Relaxed surfaces of SbNi10Ge2O16 (R-3m)

Miller indices refer to the conventional cell with roughly a = 5.9 Å, c = 28.8 Å. A slab's termination, or an adsorbate's site, needn't be the most stable one. Unless it was free, the lattice is the bulk crystal's, which may come from another functional.

A (10-14) slab (6 Ge, 30 Ni, 48 O and 3 Sb atoms, net moment 24.7 μB), relaxed in r2SCAN with the first 29 atoms held:
87
Lattice="5.9294 0 0 0 11.779 0 0 0 25.8572" pbc="T T F"
O 0 11.624 11.318
Ni 1.482 1.332 11.427
Ni 4.447 1.332 11.427
O 0 2.822 11.414
Ni 1.485 4.365 11.365
Ni 4.445 4.365 11.365
O 0 5.76 11.428
O 2.965 5.78 11.405
O 0 8.664 11.448
O 2.965 8.684 11.425
O 2.965 11.621 11.439
O 2.965 2.82 11.535
Ni 1.48 10.078 11.488
Ni 4.45 10.078 11.488
Ge 0 7.201 12.493
O 1.566 1.422 13.526
O 4.363 1.422 13.526
Ni 0 2.825 13.516
Sb 2.965 2.825 13.516
O 1.566 4.228 13.506
O 4.363 4.228 13.506
Ni 2.965 5.855 13.451
O 1.476 7.245 13.509
O 4.453 7.245 13.509
Ni 2.965 8.714 13.516
O 1.476 10.183 13.523
O 4.453 10.183 13.523
Ni 2.965 11.573 13.581
Ge 0 10.227 14.539
O 2.965 8.627 7.051
Ni 1.551 1.409 7.301
Ni 4.379 1.409 7.301
O 0 2.477 7.316
O 2.965 2.776 7.337
O 2.965 5.76 7.32
Ni 1.561 7.173 7.349
Ni 4.369 7.173 7.349
Ni 1.559 10.003 7.304
Ni 4.371 10.003 7.304
O 0 11.482 7.34
O 2.965 11.597 7.338
O 0 6.12 7.427
O 0 8.719 7.386
Ge 2.965 4.275 8.266
Ni 0 2.9 9.186
O 1.481 4.289 9.332
O 4.448 4.289 9.332
Ni 0 5.752 9.281
Sb 0 11.599 9.303
O 1.417 1.198 9.382
O 4.512 1.198 9.382
O 1.501 7.237 9.389
O 4.429 7.237 9.389
Ni 0 8.595 9.411
O 1.409 10.199 9.395
O 4.52 10.199 9.395
Ni 2.965 11.589 9.355
Ge 2.965 7.245 10.374
O 2.965 2.809 15.488
O 0 5.807 15.523
O 2.965 5.794 15.527
O 0 8.75 15.512
O 0 11.699 15.537
O 0 2.804 15.56
Ni 1.405 4.429 15.635
Ni 4.525 4.429 15.635
Ni 1.419 7.254 15.574
Ni 4.51 7.254 15.574
O 2.965 8.694 15.574
O 2.965 11.633 15.607
Ni 1.497 1.29 15.651
Ni 4.432 1.29 15.651
Ge 2.965 10.13 16.669
Ni 0 8.755 17.508
Ni 0 11.593 17.543
Ni 0 2.919 17.601
O 1.37 4.459 17.638
O 4.56 4.459 17.638
Ni 2.965 5.859 17.569
O 1.362 7.162 17.596
O 4.568 7.162 17.596
O 1.441 10.187 17.583
O 4.488 10.187 17.583
O 1.431 1.409 17.652
O 4.498 1.409 17.652
Sb 0 5.851 18.413
Ge 2.965 1.888 18.592

A (10-14) slab (6 Ge, 30 Ni, 48 O and 3 Sb atoms, net moment 21.6 μB), relaxed in r2SCAN with the first 29 atoms held:
87
Lattice="5.9294 0 0 0 11.779 0 0 0 25.8573" pbc="T T F"
Ni 0 3.031 11.318
Sb 0 0 11.383
Ni 2.965 0 11.383
O 1.399 1.403 11.373
O 4.531 1.403 11.373
O 1.489 4.421 11.376
O 4.441 4.421 11.376
Ni 0 5.889 11.383
O 1.489 7.358 11.391
O 4.441 7.358 11.391
Ni 0 8.748 11.448
O 1.399 10.376 11.393
O 4.531 10.376 11.393
Ge 2.965 7.402 12.406
O 0 0.005 13.364
Ni 1.485 4.526 13.411
Ni 4.445 4.526 13.411
O 2.965 0.002 13.485
Ni 1.482 1.492 13.473
Ni 4.447 1.492 13.473
O 0 2.983 13.46
O 0 5.92 13.474
O 2.965 5.94 13.451
O 0 8.824 13.494
O 2.965 8.844 13.471
Ni 1.48 10.238 13.534
Ni 4.45 10.238 13.534
O 2.965 2.98 13.581
Ge 0 7.362 14.539
Sb 2.965 8.785 6.919
Ni 2.965 0.075 7.261
O 1.747 1.606 7.305
O 4.182 1.606 7.305
O 1.558 4.383 7.35
O 4.371 4.383 7.35
O 1.545 7.376 7.302
O 4.384 7.376 7.302
Ni 0 8.78 7.3
O 1.531 10.187 7.255
O 4.398 10.187 7.255
Ni 2.965 2.942 7.357
Ni 2.965 5.801 7.384
Ge 0 4.401 8.207
O 2.965 8.79 9.082
Ni 1.466 1.547 9.196
Ni 4.464 1.547 9.196
Ni 1.522 10.245 9.248
Ni 4.407 10.245 9.248
O 0 2.954 9.313
O 0 5.862 9.328
Ni 1.494 7.294 9.31
Ni 4.435 7.294 9.31
O 2.965 2.925 9.416
O 2.965 5.882 9.393
O 0 8.79 9.371
O 2.965 11.745 9.364
O 0 11.762 9.417
Ge 2.965 4.4 10.363
O 1.573 1.585 15.521
O 4.357 1.585 15.521
O 1.561 4.392 15.525
O 4.369 4.392 15.525
Ni 2.965 6.001 15.489
O 1.476 7.392 15.532
O 4.454 7.392 15.532
Ni 0 2.983 15.555
Sb 2.965 2.991 15.6
Ni 2.965 8.86 15.564
O 1.487 10.326 15.559
O 4.442 10.326 15.559
Ni 2.965 11.739 15.629
Ge 0 10.337 16.596
O 2.965 5.971 17.527
O 0 0.001 17.617
O 2.965 0.052 17.65
O 0 2.999 17.573
O 2.965 3.012 17.578
Ni 1.398 4.602 17.627
Ni 4.532 4.602 17.627
Ni 1.415 7.422 17.552
Ni 4.515 7.422 17.552
O 2.965 8.831 17.588
O 0 8.871 17.592
Ni 1.401 1.415 17.672
Ni 4.528 1.415 17.672
O 0 5.997 17.878
Ge 2.965 10.306 18.699

A (10-17) slab (8 Ge, 40 Ni, 64 O and 4 Sb atoms, net moment 29.9 μB), relaxed in r2SCAN with the first 41 atoms held:
116
Lattice="5.9294 0 0 -2.9647 15.3437 0 0 0 27.1309" pbc="T T F"
O 2.965 3.466 11.279
Ni 1.482 2.005 11.58
Ni 4.447 2.005 11.58
Ni 2.965 9.677 11.58
O 0 0.544 11.881
O 2.965 0.575 11.998
O -1.476 8.262 11.973
O 1.476 8.262 11.973
Ge 0 11.411 12.152
Ni 2.965 6.908 12.296
Ni -1.485 14.447 12.465
Ni 1.485 14.447 12.465
O 1.566 5.357 12.792
O 4.363 5.357 12.792
O 0 13.088 12.784
O 2.965 13.075 12.812
Ni 0 4.01 13.184
Sb 2.965 4.01 13.184
O 1.566 2.663 13.575
O 4.363 2.663 13.575
O 0 10.288 13.555
O 2.965 10.275 13.584
Ni -1.48 8.917 13.903
Ni 1.48 8.917 13.903
Ni 2.965 1.111 14.072
Ge 2.965 11.952 14.215
O 2.965 7.445 14.37
O -1.489 15.102 14.395
O 1.489 15.102 14.395
O 0 7.475 14.487
Ni 1.482 6.015 14.788
Ni 4.447 6.015 14.788
Ni 0 13.687 14.788
O 2.965 4.554 15.089
O 0 4.584 15.206
O -1.489 12.271 15.181
O 1.489 12.271 15.181
Ge 0 0.077 15.36
Ni 0 10.918 15.504
Ni 1.485 3.113 15.673
Ni 4.445 3.113 15.673
O 0 1.972 7.282
O 2.965 2.233 7.352
Ge 2.965 4.068 7.489
Ni 1.556 0.962 7.606
Ni 4.374 0.962 7.606
O 1.5 7.227 7.988
O 4.43 7.227 7.988
Ni 0 8.38 7.978
O 2.965 14.593 8.114
O 0 14.684 8.092
Ni 0 5.771 8.381
Ni -1.405 13.226 8.461
Ni 1.405 13.226 8.461
O 0 11.786 8.57
O 1.397 4.356 8.736
O 4.532 4.356 8.736
Ni 0 2.959 8.923
Ge 2.965 7.458 8.94
O 2.965 11.902 8.906
Ni -1.443 10.562 9.247
Ni 1.443 10.562 9.247
O 2.965 9.173 9.555
O 1.429 1.28 9.664
O 4.5 1.28 9.664
O 0 9.167 9.71
Sb 2.965 15.307 9.948
Ni 0 15.289 10.01
O 2.965 6.316 10.347
O 0 6.302 10.383
O -1.571 13.952 10.433
O 1.571 13.952 10.433
Ni 1.485 4.892 10.633
Ni 4.445 4.892 10.633
Ni 2.965 12.445 10.88
Ge 0 7.95 11.036
O 0 3.444 11.214
O -1.479 11.087 11.217
O 1.479 11.087 11.217
O 0 1.765 15.926
O -1.393 9.389 15.942
O 1.393 9.389 15.942
O 2.965 1.737 15.993
Sb 0 8.057 16.411
Ni 2.965 8.065 16.375
O 1.418 6.705 16.698
O 4.512 6.705 16.698
O 0 14.254 16.745
O 2.965 14.266 16.699
Ni -1.501 12.89 17.153
Ni 1.501 12.89 17.153
Ge 2.965 0.587 17.436
Ni 0 5.101 17.361
O 0 11.463 17.493
O 1.435 3.701 17.591
O 4.495 3.701 17.591
O 2.965 11.488 17.769
Ni 0 2.21 17.916
Ni -1.525 10.043 18.095
Ni 1.525 10.043 18.095
O 1.45 0.876 18.294
O 4.479 0.876 18.294
O 2.965 8.524 18.308
O 0 8.626 18.284
Ge 2.965 4.04 18.609
Ni 2.965 14.851 18.63
Ni 1.529 7.058 18.775
Ni 4.401 7.058 18.775
O 2.965 5.76 19.04
O 0 5.98 19.062
O -1.596 13.42 19.122
O 1.596 13.42 19.122
Ni 0 12.15 19.466
Sb 2.965 12.036 19.774
O -1.408 10.837 19.908
O 1.408 10.837 19.908

A (11-20) slab (8 Ge, 40 Ni, 64 O and 4 Sb atoms, net moment 32 μB), relaxed in r2SCAN:
116
Lattice="10.1778 0 0 -3.4543 9.6716 0 0 0 26.1388" pbc="T T F"
O 5.838 1.441 7.245
O 5.93 8.26 7.245
O 0.801 8.422 7.246
O 1.153 1.058 7.254
Ni 7.162 0.207 7.403
Ni 7.559 6.994 7.441
Ni -0.627 9.605 7.396
Sb 6.708 9.656 8.375
O 8.505 1.037 8.586
Ni -1.593 4.941 8.569
Ge 1.608 7.811 8.638
O -1.82 8.448 8.604
O 3.331 8.419 8.618
O 3.361 1.321 8.699
Ge 5.053 1.967 8.69
Ni 1.618 2.463 8.693
O 4.922 3.718 8.72
O 1.817 6.071 8.715
Ni 4.94 7.135 8.68
O -0.039 3.706 8.787
Ni 3.456 5.043 8.75
O 6.875 5.939 8.819
O 0.756 1.101 9.939
Ni 9.269 2.406 9.999
O 5.993 8.58 9.985
Ni 2.605 0.049 10.113
O 5.906 1.222 10.127
Ni 5.842 4.757 10.114
Ni 0.918 4.901 10.059
O 0.795 8.476 10.14
Ni 4.132 9.611 10.097
O 2.463 3.601 10.157
O -0.909 6.013 10.236
O 4.277 6.082 10.233
Ni -2.595 7.282 10.158
O 7.598 3.618 10.275
Ni -0.002 0.018 11.515
Ni 5.079 0.011 11.564
O 3.367 1.215 11.601
O 8.444 1.188 11.581
Ni 6.665 2.379 11.601
Ge 3.307 3.01 11.589
O 5.004 3.605 11.622
O -0.113 3.678 11.626
Sb 8.456 4.81 11.593
O 6.839 5.959 11.638
O 1.7 6.069 11.614
Ge 3.377 6.684 11.636
Ni 0.055 7.286 11.596
O -1.713 8.489 11.6
O 3.332 8.47 11.592
O 5.913 1.204 13.048
O 7.65 3.694 13.034
O -0.921 5.975 13.001
Ni 2.635 0.032 13.084
O 0.806 1.139 13.138
Ni 9.314 2.408 13.054
O 2.525 3.633 13.078
Ni 5.812 4.799 13.073
Ni 0.907 4.868 13.055
O 4.186 6.04 13.091
Ni 7.587 7.243 13.085
O 0.798 8.469 13.061
O 5.922 8.529 13.105
Ni 4.085 9.635 13.066
O 8.566 1.123 14.501
O 3.428 1.233 14.525
Ge 5.104 1.848 14.503
Ni 1.782 2.45 14.543
O 5.059 3.634 14.547
O 0.014 3.653 14.539
O 1.64 6.05 14.538
Ni 4.937 7.214 14.538
Ge 1.58 7.846 14.55
O 3.277 8.441 14.517
O -1.84 8.514 14.513
Sb 6.728 9.646 14.546
Ni 3.352 4.847 14.574
Ni -1.729 4.854 14.624
O 6.717 6.024 14.558
O 0.818 1.177 15.903
O 6.004 1.246 15.906
O 5.871 8.454 15.864
Ni -0.868 2.446 15.981
O 2.522 3.64 15.999
Ni 5.86 4.775 16.042
Ni 0.877 4.885 16.025
O 4.179 6.058 16.011
O 0.736 8.437 15.981
Ni 4.115 9.593 16.025
Ni 2.645 0.065 16.08
Ni 7.542 7.242 16.139
O 7.72 3.744 16.154
O -0.972 5.937 16.199
O 8.602 1.103 17.32
Ni 5.184 0.207 17.389
O 3.544 1.235 17.424
O 1.634 6.157 17.439
Ge 3.326 6.803 17.449
Ni -0.11 7.299 17.446
O -1.766 8.542 17.352
O 3.194 8.553 17.419
Ni 6.667 2.299 17.459
Ge 3.335 2.975 17.501
O -0.093 3.613 17.535
O 5.058 3.583 17.521
Ni 0.134 0.105 17.57
O 6.778 5.873 17.553
Sb 8.435 4.82 17.764
Ni 9.286 2.159 18.698
Ni 1.1 4.77 18.743
Ni 5.434 5.043 18.736
O 7.657 3.425 18.894
O 2.528 3.587 18.892
O -0.574 5.893 18.884
O 4.111 6.277 18.894
